Relaxed surfaces of VTe3 (Cmcm)

Miller indices refer to the conventional cell with roughly a = 3.6 Å, b = 13.5 Å, c = 8.5 Å. A slab's termination, or an adsorbate's site, needn't be the most stable one. Unless it was free, the lattice is the bulk crystal's, which may come from another functional.

A (041) slab (48 Te and 16 V atoms), relaxed in r2SCAN+rVV10:
64
Lattice="7.0951 0 0 1.7738 18.1202 0 0 0 29.6161" pbc="T T F"
Te 7.098 1.272 7.041
Te 3.55 1.177 7.065
Te 3.55 3.511 8.399
Te 3.515 16.858 8.945
Te 7.135 16.858 8.945
V 1.66 1.543 9.055
V 5.441 1.543 9.055
Te 7.097 3.582 9.972
Te 3.557 13.913 10.094
Te 7.092 13.913 10.095
Te 5.325 11.244 10.4
Te 1.776 11.303 10.378
V 1.777 15.917 10.922
V 5.325 16.068 10.937
Te 3.55 0.89 11.039
Te 7.098 1.106 11.216
Te 3.554 9.093 12.103
Te 7.095 9.095 12.1
V 3.562 11.997 12.271
V 7.087 11.997 12.273
Te 3.526 16.787 12.779
Te 7.123 16.785 12.78
Te 5.324 14.025 13.097
Te 1.777 14.052 13.127
Te 3.55 6.195 13.25
Te 7.1 6.209 13.266
Te 5.307 3.541 13.581
Te 1.795 3.554 13.575
V 1.777 8.247 14.13
V 5.325 8.258 14.15
Te 1.777 11.162 14.278
Te 5.325 11.183 14.283
Te 3.552 1.344 15.309
Te 7.099 1.325 15.304
V 7.099 4.248 15.438
V 3.551 4.259 15.458
Te 3.533 8.952 16.013
Te 7.116 8.965 16.007
Te 1.778 6.311 16.339
Te 5.324 6.297 16.321
Te 1.778 16.602 16.488
Te 5.325 16.574 16.459
Te 3.576 13.841 16.804
Te 7.074 13.843 16.803
V 1.767 0.51 17.316
V 5.337 0.509 17.313
Te 1.774 3.413 17.485
Te 5.328 3.412 17.488
Te 5.325 11.405 18.365
Te 1.778 11.618 18.543
V 1.777 14.558 18.647
V 5.325 14.707 18.663
Te 3.552 1.202 19.209
Te 7.098 1.26 19.188
Te 3.544 16.711 19.491
Te 7.106 16.711 19.491
Te 5.327 8.925 19.606
V 3.668 10.96 20.525
V 6.984 10.961 20.525
Te 3.587 13.765 20.64
Te 7.063 13.765 20.64
Te 1.778 8.987 21.167
Te 5.326 11.231 22.539
Te 1.778 11.31 22.518

A (131) slab (48 Te and 16 V atoms), relaxed in r2SCAN+rVV10:
64
Lattice="8.6003 0 0 4.4299 17.7227 0 0 0 25.0879" pbc="T T F"
Te 6.138 0.193 7.438
Te 8.353 9.054 7.438
Te 5.396 3.182 7.509
Te 7.611 12.043 7.509
Te 5.385 6.763 7.653
Te 7.6 15.625 7.653
Te 9.135 6.347 8.457
Te 11.35 15.208 8.457
V 6.965 4.911 8.705
V 9.18 13.772 8.705
Te 8.702 3.111 9.517
Te 10.916 11.973 9.517
V 6.973 7.849 9.657
V 9.188 16.71 9.657
Te 3.633 1.554 9.898
Te 4.102 7.727 9.926
Te 5.848 10.415 9.898
Te 6.317 16.589 9.926
Te 7.157 0.658 10
Te 9.372 9.519 10
V 5.921 3.057 10.282
V 8.136 11.919 10.282
Te 3.55 4.482 10.891
Te 5.765 13.344 10.891
Te 6.824 5.504 11.352
Te 9.039 14.365 11.352
Te 1.827 6.609 12.334
Te 4.042 15.47 12.334
V 4.559 6.72 12.487
Te 6.907 8.413 12.48
V 6.774 15.581 12.487
Te 9.122 17.274 12.48
Te 1.374 0.594 12.608
V 3.722 2.287 12.601
Te 3.589 9.455 12.608
V 5.937 11.149 12.601
Te 6.454 2.399 12.753
Te 8.669 11.26 12.753
Te 1.457 3.503 13.736
Te 3.672 12.365 13.736
Te 4.731 4.525 14.197
Te 6.946 13.386 14.197
V 2.361 5.95 14.806
V 4.576 14.811 14.806
Te 9.724 8.349 15.088
Te 11.939 17.211 15.088
Te 4.179 1.28 15.162
Te 4.648 7.453 15.19
Te 6.394 10.141 15.162
Te 6.863 16.315 15.19
V 1.309 1.158 15.431
V 3.524 10.02 15.431
Te 8.18 5.896 15.571
Te 10.395 14.757 15.571
V 1.316 4.096 16.383
V 3.531 12.958 16.383
Te 7.747 2.66 16.631
Te 9.962 11.521 16.631
Te 2.897 2.244 17.435
Te 5.112 11.105 17.435
Te 2.885 5.825 17.579
Te 10.744 8.815 17.65
Te 5.1 14.687 17.579
Te 12.959 17.676 17.65

A (010) slab (24 Te and 8 V atoms), relaxed in r2SCAN+rVV10:
32
Lattice="3.5475 0 0 0 16.8338 0 0 0 25.6809" pbc="T T F"
Te 0 6.282 7.263
Te 0 14.699 7.263
Te 1.774 0.467 8.015
Te 1.774 3.617 8.022
Te 1.774 8.884 8.015
Te 1.774 12.034 8.022
V 1.774 6.259 9.276
V 1.774 14.675 9.276
V 0 2.065 9.593
V 0 10.482 9.593
Te 0 4.724 10.823
Te 0 7.818 10.828
Te 0 13.141 10.823
Te 0 16.235 10.828
Te 1.774 2.041 11.594
Te 1.774 10.458 11.594
Te 1.774 6.294 14.087
Te 1.774 14.711 14.087
Te 0 0.517 14.853
Te 0 3.611 14.858
Te 0 8.934 14.853
Te 0 12.028 14.858
V 0 6.27 16.088
V 0 14.687 16.088
V 1.774 2.077 16.405
V 1.774 10.494 16.405
Te 1.774 4.718 17.659
Te 1.774 7.868 17.666
Te 1.774 13.135 17.659
Te 1.774 16.285 17.666
Te 0 2.053 18.418
Te 0 10.47 18.418

A (041) slab (48 Te and 16 V atoms, net moment 3.6 μB), relaxed in r2SCAN+rVV10:
64
Lattice="7.0951 0 0 1.7738 18.1202 0 0 0 29.2469" pbc="T T F"
Te 5.327 6.507 7.209
Te 5.327 3.885 8.003
Te 1.78 3.699 8.437
Te 1.78 7.55 8.468
Te 3.575 0.98 8.742
Te 7.08 0.981 8.742
V 3.672 5.678 9.309
V 6.983 5.678 9.309
Te 7.101 16.937 10.401
Te 3.554 16.967 10.433
V 1.78 1.759 10.608
V 5.327 1.653 10.685
Te 5.328 6.894 10.926
Te 1.78 6.736 11.039
Te 3.601 3.71 11.303
Te 7.054 3.71 11.303
Te 3.553 14.031 11.565
Te 7.101 14.016 11.584
Te 1.78 11.36 11.809
Te 5.327 11.36 11.808
V 1.791 16.067 12.487
V 5.317 16.068 12.487
Te 3.537 0.842 12.596
Te 7.118 0.841 12.596
Te 3.556 9.176 13.519
Te 7.099 9.179 13.522
V 3.554 12.068 13.699
V 7.101 12.066 13.702
Te 7.101 16.784 14.34
Te 3.554 16.785 14.353
Te 3.555 6.275 14.594
Te 7.1 6.277 14.594
Te 1.781 14.06 14.613
Te 5.326 14.062 14.612
Te 1.78 3.553 14.867
Te 5.327 3.552 14.854
V 1.78 8.271 15.504
V 5.327 8.269 15.507
Te 1.782 11.158 15.685
Te 5.325 11.161 15.688
Te 3.57 1.375 16.611
Te 7.084 1.375 16.611
V 3.564 4.269 16.719
V 7.09 4.27 16.719
Te 3.554 8.977 17.399
Te 7.101 8.977 17.397
Te 1.78 6.321 17.623
Te 5.328 6.306 17.642
Te 1.827 16.627 17.903
Te 5.28 16.627 17.904
Te 7.101 13.601 18.167
Te 3.553 13.443 18.281
V 1.78 0.564 18.521
V 5.327 0.458 18.599
Te 1.78 3.4 18.806
Te 5.327 3.37 18.774
V 1.898 14.659 19.898
V 5.209 14.659 19.898
Te 3.532 1.236 20.465
Te 7.123 1.236 20.465
Te 7.101 12.787 20.739
Te 7.101 16.638 20.77
Te 3.554 16.452 21.203
Te 3.554 13.83 21.998

A (001) slab (12 Te and 4 V atoms), relaxed in r2SCAN+rVV10:
16
Lattice="3.5475 0 0 1.7738 6.7564 0 0 0 30.3308" pbc="T T F"
Te 1.774 4.696 7.266
Te 1.774 1.353 8.352
V 3.548 3.277 8.852
Te 1.774 5.115 10.028
Te 3.548 2.206 11.431
Te 3.548 5.587 12.878
V 1.774 3.542 13.097
Te 3.548 2.071 14.666
Te 1.774 4.792 15.666
V 3.548 3.318 17.236
Te 1.774 1.273 17.456
Te 1.774 4.66 18.9
Te 3.548 1.751 20.302
V 1.774 3.589 21.48
Te 3.548 5.513 21.982
Te 3.548 2.171 23.065

A (132) slab (60 Te and 20 V atoms), relaxed in r2SCAN+rVV10:
80
Lattice="8.6003 0 0 0.2195 20.1729 0 0 0 25.8301" pbc="T T F"
Te 0.123 2.828 6.178
Te 4.533 12.914 6.178
Te 1.268 5.319 6.736
Te 5.678 15.405 6.736
Te 5.922 0.128 7.365
Te 1.732 10.215 7.365
V 7.575 1.984 8.294
V 3.385 12.07 8.294
Te 5.402 3.43 8.567
Te 6.311 6.132 8.647
Te 1.212 13.517 8.567
Te 2.12 16.218 8.647
Te 2.541 7.848 8.653
Te 6.951 17.934 8.653
V 0.296 6.23 8.962
V 4.706 16.316 8.962
Te 7.896 8.774 9.616
Te 3.706 18.861 9.616
Te 0.481 3.663 9.795
Te 4.891 13.749 9.795
Te 0.01 0.276 9.928
Te 4.42 10.362 9.928
V 5.882 0.019 10.204
V 1.691 10.105 10.204
V 6.777 4.638 11.015
V 2.587 14.724 11.015
Te 4.087 4.538 11.234
Te 8.497 14.624 11.234
Te 3.652 1.303 11.268
Te 8.062 11.39 11.268
Te 0.545 6.164 11.654
Te 4.955 16.251 11.654
Te 5.792 7.247 12.013
Te 1.602 17.334 12.013
Te 6.836 2.034 12.109
Te 2.645 12.121 12.109
Te 2.243 8.776 12.349
Te 6.653 18.862 12.349
V 8.151 8.778 12.387
V 3.96 18.864 12.387
V 4.541 3.053 13.443
V 0.35 13.139 13.443
Te 1.848 3.055 13.481
Te 6.257 13.141 13.481
Te 5.855 9.796 13.721
Te 1.665 19.883 13.721
Te 6.899 4.583 13.817
Te 2.709 14.67 13.817
Te 3.546 5.666 14.176
Te 7.955 15.753 14.176
Te 4.629 0.441 14.562
Te 8.604 7.293 14.596
Te 0.439 10.527 14.562
Te 4.414 17.379 14.596
V 5.914 7.193 14.815
V 1.723 17.279 14.815
V 2.399 1.725 15.626
V 6.809 11.812 15.626
Te 8.271 1.468 15.902
Te 4.081 11.555 15.902
Te 3.61 8.168 16.035
Te 8.02 18.254 16.035
Te 4.795 3.056 16.214
Te 0.604 13.143 16.214
V 3.795 5.601 16.868
V 8.205 15.687 16.868
Te 1.55 3.983 17.177
Te 6.38 5.699 17.183
Te 5.96 14.069 17.177
Te 2.19 15.785 17.183
Te 7.289 8.4 17.263
Te 3.098 18.487 17.263
V 5.116 9.847 17.536
V 0.926 19.933 17.536
Te 2.359 1.616 18.465
Te 6.769 11.702 18.465
Te 2.823 6.512 19.094
Te 7.233 16.598 19.094
Te 3.968 9.002 19.652
Te 8.378 19.089 19.652

A (043) slab (36 Te and 12 V atoms), relaxed in r2SCAN+rVV10:
48
Lattice="3.5475 0 0 1.7738 26.3089 0 0 0 31.4381" pbc="T T F"
Te 3.548 0.6 7.056
Te 3.548 3.135 8
V 1.774 1.28 9.046
Te 3.548 15.509 9.473
Te 3.548 24.968 9.86
Te 3.548 18.722 10.243
V 1.774 16.841 10.975
Te 3.548 1.5 11.127
Te 1.774 4.975 11.465
V 1.774 25.01 12.045
Te 1.774 14.143 12.059
Te 3.548 22.747 12.184
Te 1.774 8.135 12.45
V 3.548 6.219 13.074
Te 3.548 16.965 13.103
Te 1.774 0.126 13.471
Te 1.774 20.448 13.597
V 3.548 14.309 14.249
Te 3.548 3.63 14.342
Te 1.774 12.115 14.399
Te 1.774 24.063 14.825
V 3.548 21.928 14.977
Te 1.774 6.293 15.233
Te 1.774 15.832 15.564
Te 3.548 9.785 15.893
Te 3.548 19.323 16.222
V 1.774 3.687 16.478
Te 3.548 1.553 16.629
Te 3.548 13.504 17.056
Te 1.774 21.986 17.113
V 1.774 11.308 17.207
Te 3.548 5.167 17.859
Te 3.548 25.49 17.982
Te 1.774 8.651 18.352
V 1.774 19.398 18.382
Te 3.548 17.482 19.007
Te 1.774 2.869 19.271
V 3.548 0.605 19.408
Te 3.548 11.477 19.4
Te 3.548 20.643 19.99
Te 1.774 24.117 20.325
V 3.548 8.779 20.478
Te 1.774 6.902 21.217
Te 1.774 0.647 21.594
Te 1.774 10.115 21.977
V 3.548 24.334 22.407
Te 1.774 22.477 23.45
Te 1.774 25.011 24.398

A (113) slab (60 Te and 20 V atoms), relaxed in r2SCAN+rVV10 with the first 24 atoms held:
80
Lattice="6.9854 0 0 -1.5313 26.5836 0 0 0 24.6866" pbc="T T F"
Te 5.078 8.033 10.507
Te 0.819 21.325 10.507
Te 0.737 5.079 10.888
Te 3.464 18.371 10.888
Te 6.322 10.896 11.626
Te 2.064 24.188 11.626
Te 1.981 7.941 12.007
Te 4.708 21.233 12.007
V 2.237 3.376 12.325
Te 2.891 12.574 12.255
V 4.964 16.668 12.325
Te -1.367 25.866 12.255
Te 3.267 0.745 12.432
V 3.921 9.943 12.362
Te 5.994 14.036 12.432
V -0.337 23.235 12.362
Te 4.177 5.378 12.68
Te -0.081 18.669 12.68
Te 6.822 2.423 13.061
Te 2.563 15.715 13.061
Te 5.421 8.24 13.798
Te 1.163 21.532 13.798
Te 1.081 5.286 14.18
Te 3.808 18.578 14.18
Te 4.199 2.663 6.323
Te -0.059 15.955 6.323
Te 2.341 4.997 7.533
Te 5.068 18.289 7.533
Te 4.088 13.136 7.578
Te -0.17 26.428 7.578
Te 4.829 6.23 7.738
Te 0.57 19.522 7.739
Te 5.625 10.797 7.809
Te 1.366 24.089 7.809
V 3.11 1.777 8.339
V 3.913 8.729 8.319
V 5.837 15.069 8.339
V -0.346 22.021 8.319
Te 1.499 7.678 8.388
Te 4.226 20.97 8.388
Te 4.628 0.125 9.403
Te 0.37 13.417 9.403
Te 2.772 10.642 9.916
Te 5.499 23.934 9.916
Te 0.978 1.97 9.982
Te 3.705 15.262 9.982
V 3.111 6.033 10.097
V 5.838 19.325 10.097
V 4.799 12.534 10.18
V 0.541 25.826 10.18
Te 4.151 3.464 10.29
Te -0.108 16.755 10.29
Te 2.008 9.855 14.396
Te 4.735 23.147 14.396
V 1.359 0.785 14.506
V 4.086 14.076 14.506
V 3.047 7.286 14.589
V 5.774 20.578 14.589
Te 5.18 11.349 14.704
Te 0.922 24.641 14.704
Te 3.387 2.677 14.771
Te -0.872 15.969 14.771
Te 1.53 13.194 15.284
Te 4.257 26.485 15.284
Te 4.659 5.641 16.299
V 3.049 11.542 16.347
Te 0.401 18.932 16.298
V -1.21 24.834 16.347
V 2.246 4.59 16.368
V 4.973 17.882 16.368
Te 0.534 2.522 16.877
Te 1.33 7.089 16.948
Te 3.261 15.813 16.877
Te 4.057 20.381 16.948
Te 2.07 0.183 17.109
Te 4.797 13.475 17.109
Te 3.818 8.322 17.154
Te -0.441 21.613 17.154
Te 1.96 10.656 18.363
Te 4.686 23.947 18.363
